Relaxed structures: AuCa on amorphous HfSiO4

The learned potential PET-MAD made the oxide and the electrode by melting and quenching. DFT then relaxed the atoms toward forces of 0.1 eV/Å.

A periodic stack of oxide and electrode (Au20Ca20Hf19O76Si19), relaxed in r2SCAN:
154
Lattice="10.5 0 0 0 10.5 0 0 0 26.0964" pbc="T T T"
Si 4.348 5.744 0.073
Si 9.221 6.937 0.112
Si 1.756 7.363 0.074
Hf 5.953 3.325 0.507
O 8.831 8.514 0.479
O 9.169 0.879 0.606
O 5.28 6.891 0.656
O 3.875 0.235 0.788
O 1.748 8.729 1.003
O 6.036 9.365 1.001
O 6.276 1.494 1.114
O 4.02 4.516 1.11
Hf 2.007 0.42 1.301
Si 5.33 0.262 1.497
O 8.938 6.305 1.615
O 2.046 6.377 1.583
Si 5.562 8.002 1.777
O 2.358 2.236 1.937
O 0.175 4.189 1.877
Hf 2.096 4.169 2.113
Si 9.205 1.004 2.22
O 6.703 4.305 2.251
O 4.217 8.269 2.634
O 0.279 0.668 2.704
O 6.779 7.604 2.737
Hf 8.581 8.274 2.685
O 8.768 2.433 2.818
Hf 8.963 4.422 2.754
O 8.398 10.211 2.783
Hf 2.193 7.817 2.958
O 5.19 0.25 3.1
O 2.38 9.869 3.3
O 0.179 7.974 3.587
Si 5.926 4.454 3.704
O 4.905 5.738 3.705
O 2.182 4.36 4.047
O 5.106 3.098 4.07
O 9.727 5.183 4.418
Hf 4.318 9.715 4.464
Hf 1.204 0.549 4.593
O 3.005 7.248 4.739
O 7.101 4.728 4.779
O 8.532 8.349 4.818
Si 4.537 6.663 5.014
Si 10.11 8.253 5.123
O 0.856 2.37 5.181
O 5.349 8.067 5.191
O 3.078 0.709 5.277
Si 1.79 3.666 5.468
Hf 4.704 2.096 5.713
O 0.317 9.604 5.701
O 5.516 0.224 5.753
Si 10.016 5.441 5.983
O 10.392 7.062 6.2
O 3.127 3.323 6.329
O 4.904 5.717 6.299
O 0.928 4.713 6.405
Ca 6.941 9.078 6.471
O 6.13 2.865 6.857
Hf 6.716 4.759 6.853
O 8.806 5.04 6.985
Ca 3.393 5.175 8.028
Ca 0.369 8.611 8.319
Au 3.228 7.988 9.033
Ca 6.998 1.647 9.12
Au 8.103 9.236 9.172
Ca 9.037 5.03 9.447
Au 6.076 4.559 9.508
Au 2.025 10.105 10.398
Ca 5.975 7.547 10.458
Ca 1.512 2.628 10.683
Au 3.696 4.645 11.002
Au 9.483 7.384 10.986
Au 8.654 2.761 11.507
Ca 9.771 10.401 11.488
Ca 2.016 7.16 11.673
Au 6.779 0.048 11.815
Ca 5.542 2.736 12.232
Au 0.198 4.884 12.211
Au 4.83 6.142 13.145
Au 8.247 8.579 13.235
Ca 7.976 5.547 13.323
Ca 2.575 0.145 13.382
Au 0.354 2.242 13.442
Ca 2.725 4.162 14.16
Ca 5.597 8.839 14.336
Ca 8.021 1.284 14.608
Au 2.78 7.77 14.613
Au 4.84 1.282 14.925
Au 5.772 3.99 14.913
Au 0.067 5.159 15.113
Ca 10.215 8.119 15.448
Au 0.657 0.416 15.574
Au 8.238 4.021 16.122
Au 6.401 10.288 16.846
Ca 0.179 2.76 17.176
Ca 3.277 9.652 17.308
Au 9.087 0.059 17.363
Ca 6.386 2.498 18.036
O 3.351 0.558 19.046
O 1.504 2.59 19.079
O 4.362 3.025 19.166
Si 3.042 2.12 19.26
O 3.134 8.683 19.671
Ca 9.55 10.055 20.173
O 6.829 2.618 20.363
O 1.577 6.514 20.522
Si 2.901 7.451 20.637
O 9.618 1.785 20.698
O 4.258 6.56 20.752
O 2.962 1.985 20.976
Hf 3.48 10.328 21.119
Hf 0.925 2.272 21.189
Hf 4.977 2.718 21.284
O 1.187 10.487 21.454
O 0.857 4.168 21.585
O 7.838 0.01 21.705
Si 0.873 5.751 21.804
Hf 7.986 2.083 21.867
O 9.886 6.316 22.042
O 6.466 5.626 22.081
Si 4.908 5.927 22.092
O 2.687 8.245 22.12
O 5.335 9.605 22.058
O 4.198 4.44 22.244
Si 6.882 9.449 22.532
O 7.593 8.014 22.554
O 6.258 2.249 22.849
Hf 8.172 6.147 22.995
O 8.512 3.902 23.146
O 1.84 6.035 23.107
O 3.179 0.108 23.252
O 0.85 1.803 23.255
O 4.378 6.835 23.358
Si 2.804 7.286 23.533
Hf 1.241 10.188 23.479
Hf 4.973 0.892 23.619
O 8.529 1.536 24.072
Hf 3.856 3.648 24.117
O 9.937 9.605 24.097
O 6.784 10.013 24.114
Si 8.678 3.081 24.569
O 2.035 8.332 24.562
Si 0.968 2.368 24.797
O 2.159 3.398 25.027
O 8.379 6.382 24.953
O 5.247 4.883 25.11
O 4.836 2.281 25.193
O 10.165 3.211 25.195
Hf 8.523 10.238 25.218
O 1.284 0.896 25.495
O 3.022 6.442 25.455
O 7.653 3.547 25.711
O 0.284 6.813 25.8

A periodic stack of oxide and electrode (Au20Ca20Hf19O76Si19), relaxed in r2SCAN:
154
Lattice="10.5 0 0 0 10.5 0 0 0 26.6848" pbc="T T T"
O 8.94 3.617 0.003
Hf 1.387 9.256 0.071
O 3.451 10 0.183
O 1.486 3.144 0.328
Si 8.483 8.934 0.297
Hf 7.165 4.226 0.538
O 5.216 7.82 0.454
O 8.171 0.032 0.554
O 0.992 0.353 1.109
O 3.966 1.826 1.114
Hf 10.314 4.457 1.083
O 2.301 7.888 1.3
O 6.793 2.279 1.564
O 8.191 8.051 1.612
Si 7.277 0.706 1.703
Hf 1.867 1.902 1.843
Hf 4.497 9.026 1.826
O 8.435 5.123 1.916
O 5.384 4.555 2.019
O 5.916 10.415 2.071
O 0.302 6.27 2.34
O 0.154 2.934 2.556
Si 1.663 7.158 2.617
Hf 5.002 2.69 2.759
O 3.153 10.071 2.953
O 8.264 0.662 3.053
Hf 8.688 6.764 3.051
O 3.042 3.055 3.199
O 2.905 6.34 3.272
O 5.075 7.984 3.446
O 1.042 8.507 3.477
Hf 4.899 5.893 3.626
O 6.888 6.45 3.915
O 1.354 0.934 3.95
Si 1.942 9.847 3.958
O 8.437 8.614 4.23
Hf 10.009 2.145 4.326
Si 8.28 10.215 4.391
O 4.67 1.58 4.496
O 5.719 3.993 4.452
O 8.271 3.011 4.652
O 9.425 6.165 4.921
O 9.545 0.313 5.192
Hf 2.78 2.441 5.184
Hf 6.382 8.093 5.214
O 6.855 10.231 5.172
Si 6.956 3.518 5.437
O 0.744 3.118 5.532
O 2.192 9.422 5.492
O 4.791 6.606 5.68
Ca 0.005 8.347 5.933
O 3.074 4.178 6.005
O 1.677 6.727 6.024
Hf 5.279 0.722 6.271
O 7.366 4.821 6.335
Si 8.553 5.96 6.29
O 4.946 9.154 6.32
O 6.369 2.449 6.5
Hf 3.27 7.916 6.455
O 7.742 7.358 6.553
O 3.428 1.363 6.747
Hf 1.229 4.928 6.655
Ca 4.857 4.867 7.366
O 9.735 5.567 7.352
Au 1.808 8.964 8.636
Ca 2.807 1.307 8.931
Au 1.835 4.168 9.198
Ca 9.59 5.385 9.68
Ca 5.486 9.081 9.737
Ca 7.278 1.962 9.909
Au 6.011 5.968 10.009
Au 10.46 2.295 10.055
Ca 2.801 6.764 10.057
Ca 10.134 9.77 10.804
Au 2.858 9.745 11.215
Au 4.803 1.361 11.74
Au 7.614 4.265 11.776
Au 1.77 4.797 12.029
Au 7.213 10.228 12.072
Au 0.057 7.073 12.245
Au 4.612 7.547 12.248
Ca 4.697 4.418 12.258
Ca 1.86 1.891 12.461
Au 9.249 1.718 12.555
Ca 7.535 7.313 12.625
Au 1.25 9.355 13.514
Ca 9.878 4.399 13.699
Ca 4.257 9.978 14.097
Ca 6.706 2.106 14.198
Ca 2.485 6.681 14.382
Au 7.094 5.05 14.653
Au 7.281 9.479 15.006
Ca 9.934 0.441 15.23
Au 5.374 7.373 15.212
Au 4.433 4.595 15.627
Ca 8.721 7.077 16.09
Au 9.383 3.48 16.39
Au 7.552 1.37 16.84
Au 4.577 2.021 17.053
Ca 1.942 3.514 17.073
Ca 5.744 9.724 17.605
Ca 6.646 4.088 17.722
O 2.425 3.675 19.499
O 0.035 4.89 19.49
Hf 4.099 2.431 19.678
O 8.241 6.63 19.835
O 6.861 9.489 19.753
O 8.058 3.991 19.886
Si 9.075 5.259 20.154
O 5.618 3.493 20.344
O 4.934 0.711 20.382
Si 1.332 4.463 20.439
Si 6.441 0.237 20.76
O 7.401 1.558 20.761
Si 7.097 3.144 20.935
O 1.908 5.84 21.084
Hf 7.339 7.973 21.125
O 0.882 3.458 21.624
O 9.426 5.287 21.712
O 5.723 7.166 21.87
O 1.781 8.369 21.993
O 6.783 9.886 22.159
O 7.385 3.633 22.448
Si 1.874 6.81 22.39
O 8.709 7.667 22.509
O 1.534 1.207 22.731
O 3.257 3.232 22.715
Si 1.684 2.806 22.881
Si 9.434 6.281 22.974
O 3.343 6.588 23.128
Hf 2.242 9.921 23.141
Si 4.96 6.646 23.217
O 5.599 1.705 23.337
O 0.532 6.46 23.314
O 4.152 9.768 23.409
O 5.576 5.122 23.463
Si 7.12 4.486 23.811
O 8.372 5.518 24.002
Hf 5.832 10.457 23.968
Hf 4.49 3.181 24.255
O 1.135 3.393 24.305
O 5.489 7.501 24.499
O 1.579 9.424 24.826
O 6.599 3.613 25.093
O 3.514 1.691 25.21
O 3.315 4.383 25.407
Si 1.747 4.111 25.656
O 7.424 8.506 25.788
O 5.667 0.49 25.932
Si 6.223 7.391 25.978
O 0.795 5.302 26.221
O 6.801 5.942 26.321
Si 4.178 0.88 26.433
O 10.004 8.713 26.561
